Relaxed structures: amorphous Al52Si27Ti11Hf10 oxide

A learned potential made each cell by melting and quenching, and DFT then relaxed it at 0 K.

A cell of the glass, with its volume free (Al20Hf4O66Si10Ti4), relaxed in r2SCAN+rVV10:
104
Lattice="10.7688 0 0 0 10.7688 0 0 0 10.7688" pbc="T T T"
Al 4.398 0.124 0.024
O 9.405 0.633 0.074
O 2.068 4.479 0.125
O 4.212 6.26 0.177
Si 0.162 0.079 0.345
O 3.241 1.494 0.312
O 7.752 2.31 0.291
O 4.186 8.935 0.26
Al 9.521 2.338 0.83
Al 3.713 4.742 0.812
O 6.347 7.587 0.903
Si 4.782 7.545 0.971
Al 7.754 8.518 0.985
O 10.325 5.921 1.053
O 0.187 9.431 1.077
O 0.466 1.418 1.341
O 7.288 10.184 1.32
Al 1.181 5.207 1.502
O 1.552 7.014 1.59
Si 3.869 1.929 1.713
O 4.526 3.43 1.731
O 4.942 0.677 1.787
Al 10.732 7.862 1.829
O 8.871 7.819 2.196
O 2.853 5.133 2.426
O 9.186 2.821 2.521
O 4.25 7.456 2.505
O 0.619 3.9 2.744
Al 1.007 2.04 2.893
O 2.805 2.157 2.982
O 9.117 5.393 3.211
Ti 6.177 10.691 3.216
O 6.759 6.424 3.288
Si 8.335 6.774 3.338
Si 9.832 3.974 3.423
Hf 2.361 7.026 3.433
O 0.425 7.874 3.606
O 6.021 8.979 3.799
Hf 3.795 3.994 3.886
O 7.636 0.415 4.058
Ti 5.443 7.322 4.116
O 0.356 1.26 4.267
O 4.973 0.65 4.421
O 5.614 3.946 4.355
O 3.186 8.525 4.528
O 3.948 5.988 4.585
O 8.678 7.489 4.752
O 1.463 5.826 4.921
O 10.066 3.927 5.033
Al 10.457 8.122 5.209
O 9.966 9.778 5.327
Si 10.586 0.467 5.571
Al 7.633 0.882 5.722
O 3.022 3.931 5.807
O 6.282 7.045 5.844
O 7.32 2.569 5.876
Al 6.434 4.036 5.865
Al 4.644 0.357 6.08
Al 0.201 5.129 6.086
Al 2.876 5.754 6.099
Si 2.884 8.554 6.102
O 9.306 1.272 6.312
Al 8.171 6.718 6.314
O 7.864 4.964 6.395
O 1.291 8.246 6.357
O 10.082 6.69 6.476
O 1.001 0.383 6.648
O 3.454 9.927 6.69
O 6.326 0.088 6.758
O 3.723 7.279 6.788
Ti 8.885 3.211 6.919
O 3.922 1.518 7.139
O 5.283 3.936 7.223
Al 3.526 3.17 7.312
O 1.552 5.657 7.383
O 10.505 3.965 7.462
Al 5.74 7.445 7.456
O 7.747 7.783 7.727
Ti 0.679 7.409 8.099
Hf 2.134 0.629 8.186
O 1.963 2.616 8.224
O 10.173 8.667 8.347
O 8.058 3.041 8.446
O 5.291 8.819 8.435
Al 6.233 10.334 8.451
O 3.43 4.528 8.594
O 5.656 6.17 8.56
Si 5.057 4.734 8.677
O 2.156 7.987 8.933
Si 8.632 8.634 8.854
Hf 1.258 4.3 8.986
O 7.907 10.111 8.978
O 10.654 5.962 9.295
Al 3.689 8.743 9.302
O 3.565 10.475 9.259
O 0.944 0.216 9.724
O 5.939 0.484 9.932
O 5.606 3.882 9.915
Al 7.339 3.612 9.978
O 8.131 5.135 10.329
O 8.672 8.083 10.346
O 10.305 3.682 10.493
Si 9.699 5.27 10.476
Al 7.6 0.522 10.72

A cell of the glass, with its volume free (Al18Hf4O63Si10Ti4), relaxed in r2SCAN+rVV10:
99
Lattice="10.6572 0 0 0 10.6572 0 0 0 10.6572" pbc="T T T"
Al 3.587 3.319 0.119
O 5.066 0.109 0.289
O 6.309 8.646 0.334
O 2.665 9.757 0.298
Si 1.606 8.576 0.354
O 0.194 5.006 0.493
O 2.235 7.199 0.729
Al 9.5 9.541 0.714
Hf 7.357 6.889 0.86
Si 9.448 4.384 1.108
Al 6.136 1.422 1.199
O 4.804 2.605 1.325
O 0.41 8.949 1.428
O 8.485 8.465 1.621
Hf 2.055 5.441 1.703
O 8.57 5.567 1.749
O 9.287 0.247 1.776
O 2.561 3.471 1.765
O 9.883 3.199 2.111
Ti 5.692 9.049 2.129
O 7.334 2.419 2.207
O 5.85 7.044 2.181
O 6.7 10.626 2.169
Al 8.98 1.793 2.501
O 2.922 0.805 2.625
Al 3.564 2.423 2.754
O 3.481 5.755 2.978
O 4.133 9.196 3.019
Al 8.235 9.786 3.019
Al 0.42 8.44 3.162
O 0.873 6.687 3.282
Al 5.069 6.103 3.444
Al 6.546 3.089 3.592
Si 2.985 10.215 3.615
O 6.812 8.871 3.729
O 6.072 4.72 3.763
O 5.087 2.135 3.861
O 9.582 8.958 3.935
O 1.666 9.37 3.884
O 8.65 0.932 4.104
O 0.395 1.832 4.381
O 2.868 2.844 4.524
O 0.752 4.507 4.702
Si 0.749 6.14 4.859
Si 1.336 3.024 5.041
O 3.466 0.195 5.106
O 7.432 3.289 5.128
O 5.615 6.63 5.097
Si 9.839 1.132 5.211
Al 6.329 8.198 5.264
O 10.123 6.885 5.449
Ti 4.312 1.688 5.49
Al 6.486 5.035 5.581
Al 9.512 8.55 5.72
O 2.009 6.553 5.84
O 10.052 10.402 6.019
O 5.982 1.096 6.241
O 7.766 8.817 6.152
O 5.258 9.194 6.234
O 9.413 2.239 6.386
O 1.233 2.721 6.628
O 5.472 3.928 6.601
Ti 7.414 2.303 6.665
O 7.595 5.659 6.786
Al 6.695 10.129 6.906
O 3.689 2.357 7.215
Si 2.578 6.469 7.355
O 7.962 0.555 7.491
O 3.265 5.023 7.54
O 10.177 8.482 7.48
Al 10.521 2.875 7.797
Si 4.345 3.827 7.771
O 3.461 7.705 7.824
Al 4.449 9.115 7.806
O 1.047 0.417 8.072
Hf 9.775 10.507 8.146
O 7.543 3.211 8.234
Ti 2.273 1.638 8.319
O 10.152 4.495 8.346
O 1.224 6.405 8.415
O 6.062 9.609 8.5
Hf 8.201 5.272 8.588
O 3.608 10.481 8.613
Si 10.639 7.513 8.686
O 9.71 1.725 8.994
O 1.317 3.015 9.01
O 4.659 3.554 9.301
O 9.394 6.802 9.373
Al 1 4.718 9.538
Al 8.216 2.347 9.648
O 0.655 8.648 9.669
O 8.718 9.785 9.801
O 6.885 5.986 9.858
Al 6.786 10.067 10.034
Si 3.634 0.145 10.23
O 2.989 1.639 10.169
O 7.156 1.192 10.374
O 2.598 4.816 10.4
O 8.59 3.815 10.488

A cell of the glass, with its volume free (Al20Hf3O64Si10Ti4), relaxed in r2SCAN+rVV10:
101
Lattice="10.5816 0 0 0 10.5816 0 0 0 10.5816" pbc="T T T"
O 2.571 6.141 0.063
O 5.422 9.364 0.382
O 9.98 0.421 0.593
Al 2.439 7.845 0.685
Al 8.361 10.286 0.687
Al 4.957 2.895 0.804
O 3.363 3.776 0.858
O 0.64 8.263 0.938
Si 9.501 4.583 0.979
O 1.73 1.835 1.079
O 10.315 3.193 1.094
O 0.112 5.542 1.535
Al 3.775 5.476 1.537
Si 6.795 5.688 1.459
O 4.069 7.312 1.488
O 3.032 9.479 1.541
Si 4.62 8.881 1.656
Ti 1.612 3.673 1.787
O 8.095 4.7 1.782
O 5.426 4.858 1.79
Al 10.578 1.473 1.969
O 8.119 9.356 2.077
O 5.649 2.078 2.166
Al 0.099 7.146 2.203
O 6.95 7.017 2.359
O 2.551 5.146 2.813
O 0.586 0.023 2.934
O 9.083 1.716 2.948
O 1.647 7.503 3.02
Ti 1.86 9.457 3.013
Si 7.921 8.125 3.08
O 5.12 9.246 3.089
O 1.098 2.784 3.261
O 9.385 7.357 3.368
Si 5.636 2.365 3.738
O 4.359 3.236 4.161
O 7.071 2.932 4.257
Al 1.891 6.217 4.306
Si 8.529 2.217 4.358
O 0.399 5.22 4.386
O 7.345 8.706 4.447
O 2.688 9.739 4.517
Al 5.983 9.763 4.458
O 5.527 0.943 4.655
Al 0.57 3.522 4.776
O 9.536 3.159 5.194
Al 9.82 6.361 5.171
O 8.333 0.938 5.425
O 8.109 5.989 5.356
O 0.744 7.431 5.379
Al 3.534 3.808 5.542
O 3.117 5.608 5.546
Al 1.826 10.209 5.918
O 1.873 3.234 5.959
O 5.453 9.578 6.124
O 0.336 0.526 6.292
O 5.556 5.803 6.449
Si 9.31 0.248 6.491
O 2.873 0.904 6.524
O 9.019 9.243 6.542
Si 7.145 5.968 6.625
Hf 4.865 0.917 6.694
O 4.563 3.034 6.832
O 10.178 5.987 7.026
Al 3.931 6.214 7.062
O 1.951 8.972 7.094
Al 0.781 7.5 7.152
O 7.265 7.441 7.422
Al 5.86 8.553 7.473
Ti 1.531 1.941 7.563
O 10.538 2.671 7.715
O 7.672 4.938 7.796
O 2.128 6.64 7.934
O 4.383 7.735 7.85
O 8.843 0.576 8.081
O 6.26 1.414 8.107
Hf 9.805 4.432 8.225
Ti 8.464 8.747 8.251
Al 3.182 8.959 8.314
O 10.396 8.301 8.444
O 4.327 10.307 8.391
O 3.724 5.04 8.486
Al 4.41 3.417 8.553
O 6.75 9.49 8.64
O 2.829 2.608 8.796
Si 7.7 1.485 8.876
O 1.444 0.593 9.12
O 8.226 2.967 9.125
Si 2.273 5.564 9.145
O 0.991 4.64 9.195
Al 7.227 4.525 9.499
Al 5.549 0.044 9.751
O 5.671 3.562 9.796
O 2.317 8.753 9.78
O 9.082 5.014 10.041
O 8.864 9.107 10.041
Hf 0.344 9.586 9.953
Al 2.627 1.483 10.198
O 7.256 0.779 10.319
O 6.75 5.936 10.448
O 4.392 1.355 10.474

A cell of the glass, with its volume free (Al18Hf4O63Si10Ti4), relaxed in r2SCAN+rVV10:
99
Lattice="10.7243 0 0 0 10.7243 0 0 0 10.7243" pbc="T T T"
O 0.718 2.985 0.015
O 5.288 5.694 0.086
Al 10.538 4.479 0.276
O 9.868 6.401 0.275
Hf 2.79 2.735 0.478
O 4.635 9.493 0.463
O 10.315 0.607 0.748
O 2.831 6.625 0.743
O 9.059 3.945 1.149
O 7.606 7.336 1.179
O 4.574 1.436 1.437
Hf 8.908 1.926 1.365
Al 1.227 0.337 1.495
Ti 6.142 6.29 1.548
Si 9.129 7.057 1.608
O 0.668 4.894 1.759
O 9.928 8.477 1.791
O 3.328 4.07 2.047
Al 2.254 5.535 1.958
O 2.543 9.763 2.084
Al 4.299 9.07 2.188
O 1.934 1.78 2.295
O 7.432 1.26 2.383
O 6.659 4.886 2.445
O 4.952 7.383 2.476
Al 5.743 1.176 2.722
O 10.073 2.499 2.916
Al 9.769 4.402 2.914
O 9.359 6.151 2.898
O 0.442 10.401 3.096
Si 10.351 8.984 3.248
O 5.319 10.212 3.239
O 2.465 6.195 3.539
Al 4.015 3.637 3.591
O 5.453 2.615 3.717
Si 2.085 9.49 3.66
O 0.973 8.254 3.912
Hf 1.023 2.434 4.013
Al 6.543 4.074 4.003
O 3.511 8.665 4.044
O 8.346 3.909 4.202
O 0.316 4.407 4.287
O 4.969 4.992 4.318
O 9.125 8.784 4.258
Ti 4.21 6.711 4.438
O 2.363 0 4.744
O 2.787 3.353 4.814
Al 5.258 9.391 4.828
Hf 1.153 6.03 5.109
O 5.472 7.68 5.219
O 0.411 1.55 5.616
Si 8.408 3.251 5.716
O 8.502 1.659 5.769
Si 9.236 8.128 5.773
O 6.638 10.135 5.783
O 6.764 3.624 5.939
O 3.136 6.073 5.889
O 10.463 7.108 5.956
O 7.924 7.214 6.086
Al 8.182 0.091 6.335
O 4.294 9.939 6.302
Si 2.697 10.263 6.276
Al 3.063 4.314 6.352
O 1.65 9.146 6.732
O 9.264 9.486 6.662
O 9.294 4.025 6.785
O 1.367 4.656 6.769
O 4.375 3.53 7.142
Al 0.673 1.171 7.237
O 2.473 0.785 7.357
Si 5.928 3.81 7.377
Ti 7.077 6.867 7.616
Ti 5.845 10.012 7.564
Al 0.03 4.06 7.722
O 6.111 5.374 7.728
O 7.407 0.415 7.974
O 6.229 8.424 8.139
O 0.465 2.491 8.308
Al 0.893 9.154 8.349
O 6.715 2.869 8.44
O 0.15 0.057 8.526
O 8.391 6.686 8.81
O 0.093 7.748 8.867
O 4.593 10.305 8.898
Al 2.89 0.45 9.117
Si 7.476 1.613 9.15
O 10.479 5.05 9.18
O 3.881 7.078 9.18
O 2.358 9.427 9.308
Si 9.89 6.591 9.37
Al 3.899 8.711 9.73
O 3.932 1.739 9.768
O 8.944 1.953 9.757
Al 0.078 1.466 9.862
O 3.074 4.438 10.07
Si 3.738 5.907 10.305
O 6.684 0.987 10.384
O 1.828 0.84 10.535
Al 5.025 0.596 10.683

A cell of the glass, with its volume free (Al20Hf3O64Si10Ti4), relaxed in r2SCAN+rVV10:
101
Lattice="11.1438 0 0 0 11.1438 0 0 0 11.1438" pbc="T T T"
O 6.913 4.356 0.065
O 5.261 10.621 0.346
O 0.576 0.625 0.431
Al 3.528 5.22 0.399
O 0.189 3.324 0.547
O 7.894 1.773 0.581
O 3.298 3.366 0.606
O 9.385 5.351 0.619
O 11.005 9.213 0.598
Hf 0.128 5.253 1.01
Si 0.17 1.933 1.312
O 2.172 5.688 1.408
O 7.178 6.453 1.441
O 8.827 10.752 1.378
Al 6.3 4.922 1.662
O 4.656 5.364 1.789
Al 10.092 9.647 1.997
Al 5.069 10.908 1.97
Al 8.262 1.05 2.303
O 10.052 1.656 2.342
Al 3.032 2.707 2.306
O 1.384 1.969 2.444
O 4.04 1.225 2.551
O 9.057 8.511 2.734
O 6.933 3.901 2.917
Al 3.188 5.588 2.894
O 6.601 11.133 2.853
O 11.096 5.441 3.03
Hf 7.598 7.454 3.141
O 5.766 8.167 3.223
O 4 9.917 3.172
O 11.125 10.382 3.191
O 3.073 3.965 3.465
O 3.329 7.164 3.59
Ti 0.45 0.793 3.81
Si 4.306 8.393 3.867
Al 3.588 0.307 4.02
O 7.817 1.583 4.1
O 9.428 3.694 4.287
Si 10.185 5.158 4.282
O 8.819 6.112 4.294
Ti 7.696 3.407 4.443
Al 6.627 0.32 4.599
O 2.021 0.491 4.619
O 4.947 0.588 5.147
O 7.345 7.839 5.241
O 10.51 1.12 5.251
O 6.726 4.991 5.418
O 4.25 8.7 5.467
O 10.821 5.311 5.749
Al 7.847 6.276 5.794
O 9.672 9.604 5.976
O 7.121 10.553 6.029
O 4.563 3.628 6.179
Al 8.041 9.083 6.173
Ti 10.218 0.018 6.589
O 7.185 2.957 6.565
Si 5.979 4.148 6.674
Al 4.548 0.475 6.875
O 1.506 3.874 6.935
Si 3.756 8.586 7.031
O 3.14 1.519 7.06
Al 3.115 3.302 7.121
Si 0 4.395 7.09
O 10.025 3.233 7.223
O 2.235 8.135 7.297
O 0.686 10.643 7.335
O 8.342 6.548 7.388
O 3.686 10.191 7.465
O 8.762 0.765 7.582
Al 8.537 2.551 7.721
O 4.811 7.687 7.847
O 5.966 5.066 7.961
O 7.788 8.976 7.999
Al 7.35 10.867 8.014
O 5.8 0.55 8.072
Al 0.988 9.012 8.08
O 10.891 5.365 8.365
O 10.825 8.013 8.431
Hf 2.165 0.461 8.52
Si 7.986 7.45 8.659
O 3.741 3.589 8.762
Al 5.208 6.35 8.913
O 8.002 2.846 9.333
Si 10.743 6.665 9.293
O 1.734 2.07 9.472
O 1.321 9.993 9.644
O 3.764 0.657 9.698
O 6.806 6.903 9.675
O 9.117 6.961 9.79
O 7.256 10.951 9.804
Al 5.515 0.37 10.021
O 9.954 10.918 9.954
Ti 3.449 2.508 10.075
O 4.151 5.931 10.166
O 5.632 2.154 10.463
Si 7.104 2.814 10.648
O 0.495 6.462 10.583
Si 0.146 10.421 10.737
Al 8.538 0.176 10.884
Al 7.979 5.997 11.017

A cell of the glass, with its volume free (Al18Hf4O61Si9Ti4), relaxed in r2SCAN+rVV10:
96
Lattice="10.5198 0 0 0 10.5198 0 0 0 10.5198" pbc="T T T"
Al 9.063 1.071 0.198
O 8.101 2.581 0.182
O 0.312 1.649 0.302
O 6.472 4.62 0.309
O 5.526 1.285 0.447
Hf 3.697 0.016 0.461
Ti 4.33 4.925 0.524
O 7.743 10.336 0.508
O 5.359 6.807 0.944
Ti 7.241 6.339 1.136
O 0.596 5.254 1.457
O 3.188 6.04 1.618
O 7.832 7.889 1.688
O 9.628 0.092 1.76
O 2.215 0.332 1.846
Al 0.589 0.97 1.94
O 4.243 3.727 1.916
Al 4.08 7.602 1.976
O 4.381 9.408 2.233
Al 8.223 9.548 2.212
O 2.344 8.135 2.345
O 8.121 5.218 2.515
Al 1.704 6.496 2.472
Al 9.844 5.484 2.712
O 0.043 7.108 2.98
Al 2.621 9.675 3.125
O 6.914 9.878 3.41
O 6.146 3.098 3.534
Si 4.612 3.486 3.483
O 0.538 1.662 3.57
O 8.697 2.689 3.815
Al 7.564 3.999 3.832
O 4.606 7.519 3.831
O 9.131 9.017 3.811
O 0.095 4.433 3.858
Al 5.252 9.406 3.901
Si 0.022 8.305 4.147
O 1.061 9.623 4.079
O 3.615 2.44 4.21
Si 10.206 2.938 4.227
O 4.546 4.931 4.241
O 2.233 6.301 4.26
O 3.755 10.366 4.337
Si 3.832 6.29 4.613
Al 0.603 0.623 5.233
O 7.806 5.032 5.209
Si 3.566 1.211 5.311
Hf 7.828 9.506 5.339
O 0.216 7.562 5.523
O 5.845 9.39 5.571
O 0.041 2.482 5.76
O 2.123 0.959 5.927
O 7.778 7.61 6.031
Al 1.534 6.593 6.142
O 3.547 6.336 6.245
O 9.879 10.256 6.187
O 4.71 1.322 6.4
Si 7.439 6.051 6.38
O 7.409 0.603 6.529
O 0.854 5.104 6.766
O 5.889 5.721 6.813
Al 5.632 10.502 7.014
Ti 0.212 3.582 7.331
Si 4.41 5.41 7.401
O 3.715 3.984 7.46
O 1.885 7.67 7.56
O 8.989 3.11 7.734
O 8.288 5.796 7.794
O 4.56 9.327 7.774
Al 7.771 1.678 7.924
Al 9.917 10.013 7.943
O 1.465 2.616 8.25
O 6.786 3.037 8.638
O 9.778 8.378 8.588
O 6.466 0.478 8.689
O 0.983 10.218 8.716
Al 8.448 7.271 8.838
O 9.092 0.752 8.875
Al 3.108 3.198 8.94
O 4.299 6.116 8.873
O 6.871 7.938 8.911
Hf 4.934 8.039 9.084
Ti 1.388 8.292 9.063
Al 1.261 1.28 9.376
Hf 8.308 4.256 9.354
O 10.373 4.422 9.454
O 2.967 1.44 9.784
O 4.552 3.474 9.905
O 1.034 6.792 10.037
O 2.391 4.456 10.12
O 2.98 8.859 10.07
Si 6.395 0.081 10.237
Al 6.169 2.879 10.339
O 8.495 6.176 10.281
Si 0.965 5.208 10.352
O 5.375 9.409 10.515
